Relaxed structures: P21/c Pd7Se2(001) on F-43m SiGe(110)

3 cells of Pd7Se2(001) on 4 of SiGe(110), with [100] along [001]; the film is strained by −0.7% and −2.8% in the plane and +2.9% along its normal. The learned potential PET-MAD placed the film on the substrate, for up to three pairs of terminations. DFT then relaxed up to 6 Å on each side of the interface, with the rest of the substrate held and the rest of the film rigid, and the same atoms of each slab alone.

The interface (48 Ge, 8 H, 63 Pd, 18 Se and 48 Si atoms), relaxed in r2SCAN+rVV10:
185
Lattice="0 5.5305 0 -15.6426 0 0 0 0 51.2" pbc="T T F"
H -15.629 0.519 6.61
H -11.718 0.519 6.61
H -7.807 0.519 6.61
H -3.897 0.519 6.61
H -13.681 3.64 6.58
H -9.77 3.64 6.58
H -5.859 3.64 6.58
H -1.949 3.64 6.58
Si -15.635 1.399 7.817
Si -11.725 1.399 7.817
Si -7.814 1.399 7.817
Si -3.903 1.399 7.817
Ge -13.68 2.748 7.832
Ge -9.769 2.748 7.832
Ge -5.858 2.748 7.832
Ge -1.948 2.748 7.832
Ge -15.635 0.002 9.752
Ge -11.725 0.002 9.752
Ge -7.814 0.002 9.752
Ge -3.903 0.002 9.752
Si -13.681 4.153 9.751
Si -9.771 4.153 9.751
Si -5.86 4.153 9.751
Si -1.95 4.153 9.751
Si -15.64 1.384 11.705
Si -11.729 1.384 11.705
Si -7.819 1.384 11.705
Si -3.908 1.384 11.705
Ge -13.683 2.767 11.707
Ge -9.773 2.767 11.707
Ge -5.862 2.767 11.707
Ge -1.952 2.767 11.707
Ge -11.732 0 13.66
Ge -7.821 0 13.66
Ge -3.911 0 13.66
Ge 0 0 13.66
Si -13.687 4.148 13.66
Si -9.777 4.148 13.66
Si -5.866 4.148 13.66
Si -1.955 4.148 13.66
Si -11.732 1.383 15.616
Si -7.821 1.383 15.616
Si -3.911 1.383 15.616
Si 0 1.383 15.616
Ge -13.687 2.765 15.616
Ge -9.777 2.765 15.616
Ge -5.866 2.765 15.616
Ge -1.955 2.765 15.616
Ge -11.732 0 17.571
Ge -7.821 0 17.571
Ge -3.911 0 17.571
Ge 0 0 17.571
Si -13.687 4.148 17.571
Si -9.777 4.148 17.571
Si -5.866 4.148 17.571
Si -1.955 4.148 17.571
Si -11.732 1.383 19.526
Si -7.821 1.383 19.526
Si -3.911 1.383 19.526
Si 0 1.383 19.526
Ge -13.687 2.765 19.526
Ge -9.777 2.765 19.526
Ge -5.866 2.765 19.526
Ge -1.955 2.765 19.526
Ge -11.732 0 21.482
Ge -7.821 0 21.482
Ge -3.911 0 21.482
Ge 0 0 21.482
Si -13.687 4.148 21.482
Si -9.777 4.148 21.482
Si -5.866 4.148 21.482
Si -1.955 4.148 21.482
Si -11.732 1.383 23.437
Si -7.821 1.383 23.437
Si -3.911 1.383 23.437
Si 0 1.383 23.437
Ge -13.687 2.765 23.437
Ge -9.777 2.765 23.437
Ge -5.866 2.765 23.437
Ge -1.955 2.765 23.437
Ge -7.832 5.471 25.317
Ge -11.768 0.018 25.443
Ge -3.96 0.002 25.372
Si -13.699 4.119 25.408
Si -5.877 4.117 25.444
Si -9.83 4.162 25.371
Si -1.979 4.186 25.366
Ge 0.001 5.517 25.408
Si -7.836 1.413 27.15
Si -3.981 1.435 27.275
Ge -9.804 2.763 27.293
Ge -1.99 2.775 27.27
Si -0.058 1.367 27.372
Ge -13.719 2.747 27.397
Si -11.74 1.357 27.477
Ge -5.948 2.833 27.504
Ge -7.958 0.27 29.19
Ge -3.67 0.231 29.323
Si -9.279 3.824 29.363
Si -13.699 4.143 29.355
Ge -0.78 0.352 29.48
Si -2.048 3.706 29.48
Ge -12.009 0.285 29.689
Si -6.412 3.555 29.884
Pd -5.988 0.297 30.623
Pd -2.401 1.752 30.749
Pd -8.222 2.224 30.715
Pd -12.901 2.447 30.738
Pd -4.173 3.793 30.672
Pd -15.576 3.895 30.728
Pd -10.737 4.117 31.075
Se -14.903 1.257 31.582
Pd -13.008 5.235 32.078
Se -9.392 0.584 32.205
Pd -2.1 4.988 32.207
Pd -6.08 2.667 32.306
Se -4.245 0.927 32.355
Pd -11.328 1.891 32.819
Pd -1 2.324 32.887
Pd -14.029 2.892 33.333
Pd -8.966 3.14 33.251
Pd -3.618 3.019 33.555
Pd -15.292 5.432 33.774
Pd -7.564 0.888 33.909
Se -12.099 3.983 34.217
Se -6.948 3.98 34.245
Pd -4.963 5.372 34.426
Se -1.544 4.084 34.541
Pd -10.114 5.385 34.495
Pd -12.855 0.855 34.843
Pd -2.389 0.864 34.83
Pd -5.538 2.406 35.463
Pd -0.131 2.361 35.53
Pd -10.603 2.507 35.525
Pd -13.637 3.986 36.147
Pd -8.368 3.994 36.231
Pd -3.255 3.957 36.282
Se -14.407 0.825 36.712
Se -9.193 0.825 36.712
Se -3.979 0.825 36.712
Pd -11.158 4.902 37.063
Pd -5.944 4.902 37.063
Pd -0.73 4.902 37.063
Pd -12.383 1.903 37.559
Pd -7.169 1.903 37.559
Pd -1.955 1.903 37.559
Pd -14.991 2.627 38.383
Pd -9.776 2.627 38.383
Pd -4.562 2.627 38.383
Pd -13.77 5.159 38.885
Pd -8.556 5.159 38.885
Pd -3.342 5.159 38.885
Se -11.809 3.707 39.231
Se -6.594 3.707 39.231
Se -1.38 3.707 39.231
Pd -10.901 0.579 39.818
Pd -5.687 0.579 39.818
Pd -0.472 0.579 39.818
Pd -13.162 1.988 40.426
Pd -7.948 1.988 40.426
Pd -2.734 1.988 40.426
Pd -15.358 3.597 40.952
Pd -10.144 3.597 40.952
Pd -4.93 3.597 40.952
Pd -12.779 4.686 41.432
Pd -7.565 4.686 41.432
Pd -2.351 4.686 41.432
Se -14.731 0.74 41.904
Se -9.517 0.74 41.904
Se -4.302 0.74 41.904
Pd -11.512 1.907 42.79
Pd -6.298 1.907 42.79
Pd -1.084 1.907 42.79
Pd -14.078 2.701 43.268
Pd -8.864 2.701 43.268
Pd -3.649 2.701 43.268
Pd -10.714 4.731 43.402
Pd -5.5 4.731 43.402
Pd -0.286 4.731 43.402
Pd -13.32 5.526 43.95
Pd -8.106 5.526 43.95
Pd -2.892 5.526 43.95
Se -12.262 3.419 44.68
Se -7.048 3.419 44.68
Se -1.833 3.419 44.68

The strained slab of P21/c Pd7Se2(001) alone (63 Pd and 18 Se atoms), relaxed in r2SCAN+rVV10:
81
Lattice="0 5.5305 0 -15.6426 0 0 0 0 26.88" pbc="T T F"
Se -14.982 1.117 6.577
Se -9.768 1.116 6.577
Se -4.554 1.116 6.577
Pd -13.435 2.963 6.803
Pd -8.221 2.963 6.803
Pd -3.007 2.963 6.803
Pd -10.708 4.458 7.499
Pd -5.493 4.458 7.499
Pd -0.279 4.458 7.499
Pd -13.378 5.518 7.981
Pd -8.164 5.518 7.981
Pd -2.949 5.518 7.981
Pd -11.314 1.802 8.284
Pd -6.1 1.802 8.284
Pd -0.886 1.802 8.284
Pd -14.122 2.711 9.303
Pd -8.907 2.711 9.302
Pd -3.693 2.711 9.302
Se -12.087 4.009 9.558
Se -6.873 4.009 9.558
Se -1.659 4.009 9.558
Pd -15.332 5.465 10.061
Pd -10.118 5.465 10.061
Pd -4.904 5.465 10.061
Pd -12.726 0.801 10.605
Pd -7.512 0.802 10.605
Pd -2.297 0.801 10.605
Pd -10.762 2.604 11.186
Pd -5.548 2.604 11.186
Pd -0.334 2.604 11.186
Pd -13.646 3.982 11.803
Pd -8.431 3.982 11.803
Pd -3.217 3.982 11.803
Se -14.505 0.876 12.333
Se -9.291 0.876 12.333
Se -4.077 0.876 12.333
Pd -11.256 4.953 12.685
Pd -6.042 4.953 12.685
Pd -0.828 4.953 12.685
Pd -12.481 1.954 13.181
Pd -7.267 1.954 13.181
Pd -2.053 1.954 13.181
Pd -15.088 2.678 14.005
Pd -9.874 2.678 14.005
Pd -4.66 2.678 14.005
Pd -13.868 5.21 14.507
Pd -8.654 5.21 14.507
Pd -3.44 5.21 14.507
Se -11.906 3.758 14.853
Se -6.692 3.758 14.853
Se -1.478 3.758 14.853
Pd -10.999 0.63 15.439
Pd -5.784 0.63 15.439
Pd -0.57 0.63 15.439
Pd -13.26 2.038 16.048
Pd -8.046 2.038 16.048
Pd -2.832 2.038 16.048
Pd -15.456 3.647 16.575
Pd -10.242 3.647 16.575
Pd -5.028 3.647 16.575
Pd -12.877 4.737 17.054
Pd -7.663 4.737 17.054
Pd -2.448 4.737 17.054
Se -14.829 0.791 17.526
Se -9.614 0.791 17.526
Se -4.4 0.791 17.526
Pd -11.61 1.958 18.412
Pd -6.396 1.958 18.412
Pd -1.182 1.958 18.412
Pd -14.176 2.752 18.89
Pd -8.961 2.752 18.89
Pd -3.747 2.752 18.89
Pd -10.812 4.782 19.024
Pd -5.598 4.782 19.024
Pd -0.384 4.782 19.024
Pd -13.418 0.046 19.571
Pd -8.204 0.046 19.571
Pd -2.99 0.046 19.571
Se -12.36 3.469 20.302
Se -7.145 3.469 20.302
Se -1.931 3.469 20.302

The interface (48 Ge, 8 H, 63 Pd, 18 Se and 48 Si atoms), relaxed in r2SCAN+rVV10:
185
Lattice="0 5.5305 0 -15.6426 0 0 0 0 51.2" pbc="T T F"
H -15.629 0.519 6.733
H -11.718 0.519 6.733
H -7.807 0.519 6.733
H -3.897 0.519 6.733
H -13.681 3.64 6.703
H -9.77 3.64 6.703
H -5.859 3.64 6.703
H -1.949 3.64 6.703
Si -15.635 1.399 7.94
Si -11.725 1.399 7.94
Si -7.814 1.399 7.94
Si -3.903 1.399 7.94
Ge -13.68 2.748 7.955
Ge -9.769 2.748 7.955
Ge -5.858 2.748 7.955
Ge -1.948 2.748 7.955
Ge -15.635 0.002 9.875
Ge -11.725 0.002 9.875
Ge -7.814 0.002 9.875
Ge -3.903 0.002 9.875
Si -13.681 4.153 9.874
Si -9.771 4.153 9.874
Si -5.86 4.153 9.874
Si -1.95 4.153 9.874
Si -15.64 1.384 11.828
Si -11.729 1.384 11.828
Si -7.819 1.384 11.828
Si -3.908 1.384 11.828
Ge -13.683 2.767 11.83
Ge -9.773 2.767 11.83
Ge -5.862 2.767 11.83
Ge -1.952 2.767 11.83
Ge -11.732 0 13.784
Ge -7.821 0 13.784
Ge -3.911 0 13.784
Ge 0 0 13.784
Si -13.687 4.148 13.784
Si -9.777 4.148 13.784
Si -5.866 4.148 13.784
Si -1.955 4.148 13.784
Si -11.732 1.383 15.739
Si -7.821 1.383 15.739
Si -3.911 1.383 15.739
Si 0 1.383 15.739
Ge -13.687 2.765 15.739
Ge -9.777 2.765 15.739
Ge -5.866 2.765 15.739
Ge -1.955 2.765 15.739
Ge -11.732 0 17.694
Ge -7.821 0 17.694
Ge -3.911 0 17.694
Ge 0 0 17.694
Si -13.687 4.148 17.694
Si -9.777 4.148 17.694
Si -5.866 4.148 17.694
Si -1.955 4.148 17.694
Si -11.732 1.383 19.65
Si -7.821 1.383 19.65
Si -3.911 1.383 19.65
Si 0 1.383 19.65
Ge -13.687 2.765 19.65
Ge -9.777 2.765 19.65
Ge -5.866 2.765 19.65
Ge -1.955 2.765 19.65
Ge -11.732 0 21.605
Ge -7.821 0 21.605
Ge -3.911 0 21.605
Ge 0 0 21.605
Si -13.687 4.148 21.605
Si -9.777 4.148 21.605
Si -5.866 4.148 21.605
Si -1.955 4.148 21.605
Si -11.732 1.383 23.56
Si -7.821 1.383 23.56
Si -3.911 1.383 23.56
Si 0 1.383 23.56
Ge -13.687 2.765 23.56
Ge -9.777 2.765 23.56
Ge -5.866 2.765 23.56
Ge -1.955 2.765 23.56
Si -13.684 4.135 25.543
Si -5.902 4.142 25.498
Si -1.956 4.164 25.491
Ge -15.629 5.516 25.481
Ge -11.73 5.517 25.495
Ge -3.937 5.503 25.498
Ge -7.834 0.018 25.573
Si -9.768 4.13 25.562
Si -15.628 1.398 27.39
Si -11.744 1.431 27.395
Si -3.925 1.433 27.382
Ge -1.954 2.738 27.397
Ge -5.894 2.792 27.472
Si -7.818 1.361 27.598
Ge -13.707 2.803 27.567
Ge -9.753 2.769 27.573
Ge -11.733 5.377 29.173
Ge -0.066 5.41 29.214
Si -2.044 4.082 29.341
Si -5.859 4.35 29.282
Ge -3.842 0.162 29.387
Si -9.761 4.046 29.626
Ge -7.918 0.072 29.702
Si -13.822 4.022 29.691
Pd -4.101 3.41 30.607
Se -11.317 1.344 31.111
Pd -11.92 3.702 31.078
Se -0.514 1.194 31.26
Pd -6.838 3.602 31.254
Pd -1.575 3.495 31.53
Pd -3.003 0.903 31.582
Pd -9.38 2.746 31.597
Pd -14.418 2.882 31.761
Se -5.379 1.656 31.901
Pd -7.636 0.669 32.063
Pd -13.157 0.339 32.24
Pd -10.279 5.35 32.732
Pd -5.034 4.936 32.951
Pd -15.637 5.195 33.076
Se -8.431 4.107 33.674
Pd -11.531 2.675 33.754
Se -2.993 3.892 33.77
Pd -1.071 2.367 33.919
Pd -6.399 2.659 33.923
Se -13.545 4.039 33.872
Pd -3.809 1.539 34.308
Pd -9.011 1.686 34.353
Pd -14.111 1.67 34.459
Pd -11.981 5.527 35.002
Pd -6.866 5.507 34.958
Pd -1.731 5.44 35.083
Pd -9.799 4.018 35.724
Pd -4.573 3.989 35.709
Pd -15.082 4.024 35.75
Se -10.629 1.622 36.228
Se -5.449 1.573 36.212
Se -0.233 1.563 36.225
Pd -12.571 3.083 36.569
Pd -7.357 3.083 36.569
Pd -2.143 3.083 36.569
Pd -13.796 0.552 37.065
Pd -8.582 0.552 37.065
Pd -3.367 0.552 37.065
Pd -11.189 5.358 37.889
Pd -5.975 5.358 37.889
Pd -0.76 5.358 37.889
Pd -15.183 2.826 38.39
Pd -9.969 2.826 38.39
Pd -4.755 2.826 38.39
Se -13.221 4.278 38.737
Se -8.007 4.278 38.737
Se -2.793 4.278 38.737
Pd -12.466 1.92 39.219
Pd -7.252 1.92 39.219
Pd -2.038 1.92 39.219
Pd -14.713 0.481 39.876
Pd -9.499 0.481 39.876
Pd -4.285 0.481 39.876
Pd -11.452 4.227 40.474
Pd -6.238 4.227 40.474
Pd -1.024 4.227 40.474
Pd -14.059 3.375 41.022
Pd -8.845 3.375 41.022
Pd -3.631 3.375 41.022
Se -10.815 1.887 41.475
Se -5.601 1.887 41.475
Se -0.387 1.887 41.475
Pd -12.854 0.673 41.762
Pd -7.64 0.673 41.762
Pd -2.426 0.673 41.762
Pd -15.262 5.245 42.763
Pd -10.048 5.245 42.763
Pd -4.834 5.245 42.763
Pd -12.087 3.368 43.099
Pd -6.873 3.368 43.099
Pd -1.659 3.368 43.099
Pd -14.655 2.29 43.55
Pd -9.441 2.29 43.55
Pd -4.227 2.29 43.55
Pd -12.246 0.732 44.288
Pd -7.032 0.732 44.288
Pd -1.818 0.732 44.288
Se -13.79 4.416 44.502
Se -8.576 4.416 44.502
Se -3.362 4.416 44.502

The strained slab of P21/c Pd7Se2(001) alone (63 Pd and 18 Se atoms), relaxed in r2SCAN+rVV10:
81
Lattice="0 5.5305 0 -15.6426 0 0 0 0 26.88" pbc="T T F"
Se -11.093 1.215 6.61
Se -5.878 1.214 6.611
Se -0.665 1.214 6.611
Pd -6.985 3.377 7.25
Pd -1.771 3.377 7.25
Pd -12.199 3.378 7.25
Pd -14.835 2.603 7.886
Pd -9.62 2.604 7.887
Pd -4.406 2.604 7.887
Pd -12.965 0.624 8.016
Pd -7.75 0.625 8.016
Pd -2.537 0.623 8.016
Pd -10.43 5.288 8.532
Pd -5.216 5.286 8.531
Pd -0.002 5.287 8.532
Se -13.559 4.14 9.287
Se -8.345 4.141 9.287
Se -3.131 4.141 9.289
Pd -11.695 2.562 9.816
Pd -6.481 2.564 9.816
Pd -1.266 2.563 9.816
Pd -14.312 1.469 10.328
Pd -9.097 1.47 10.328
Pd -3.884 1.468 10.328
Pd -12.069 5.419 10.835
Pd -6.854 5.42 10.835
Pd -1.639 5.42 10.835
Pd -14.956 4.045 11.338
Pd -9.742 4.045 11.338
Pd -4.529 4.044 11.339
Se -10.74 1.588 12.066
Se -5.526 1.588 12.066
Se -0.311 1.588 12.067
Pd -12.623 3.06 12.38
Pd -7.409 3.06 12.38
Pd -2.195 3.06 12.38
Pd -13.848 0.529 12.876
Pd -8.633 0.529 12.876
Pd -3.419 0.529 12.876
Pd -11.241 5.335 13.7
Pd -6.027 5.335 13.7
Pd -0.812 5.335 13.7
Pd -15.235 2.804 14.201
Pd -10.021 2.804 14.201
Pd -4.806 2.804 14.201
Se -13.273 4.255 14.548
Se -8.059 4.255 14.548
Se -2.845 4.255 14.548
Pd -12.518 1.897 15.03
Pd -7.304 1.897 15.03
Pd -2.09 1.897 15.03
Pd -14.765 0.459 15.687
Pd -9.551 0.459 15.687
Pd -4.337 0.459 15.687
Pd -11.504 4.204 16.285
Pd -6.29 4.204 16.285
Pd -1.076 4.204 16.285
Pd -14.111 3.352 16.833
Pd -8.897 3.352 16.833
Pd -3.683 3.352 16.833
Se -10.867 1.864 17.285
Se -5.653 1.864 17.285
Se -0.439 1.864 17.285
Pd -12.906 0.65 17.572
Pd -7.692 0.65 17.572
Pd -2.478 0.65 17.572
Pd -15.314 5.223 18.574
Pd -10.1 5.223 18.574
Pd -4.886 5.223 18.574
Pd -12.139 3.345 18.91
Pd -6.925 3.345 18.91
Pd -1.71 3.345 18.91
Pd -14.707 2.268 19.361
Pd -9.493 2.268 19.361
Pd -4.279 2.268 19.361
Pd -12.298 0.709 20.099
Pd -7.084 0.709 20.099
Pd -1.87 0.709 20.099
Se -13.842 4.393 20.313
Se -8.628 4.393 20.313
Se -3.414 4.393 20.313
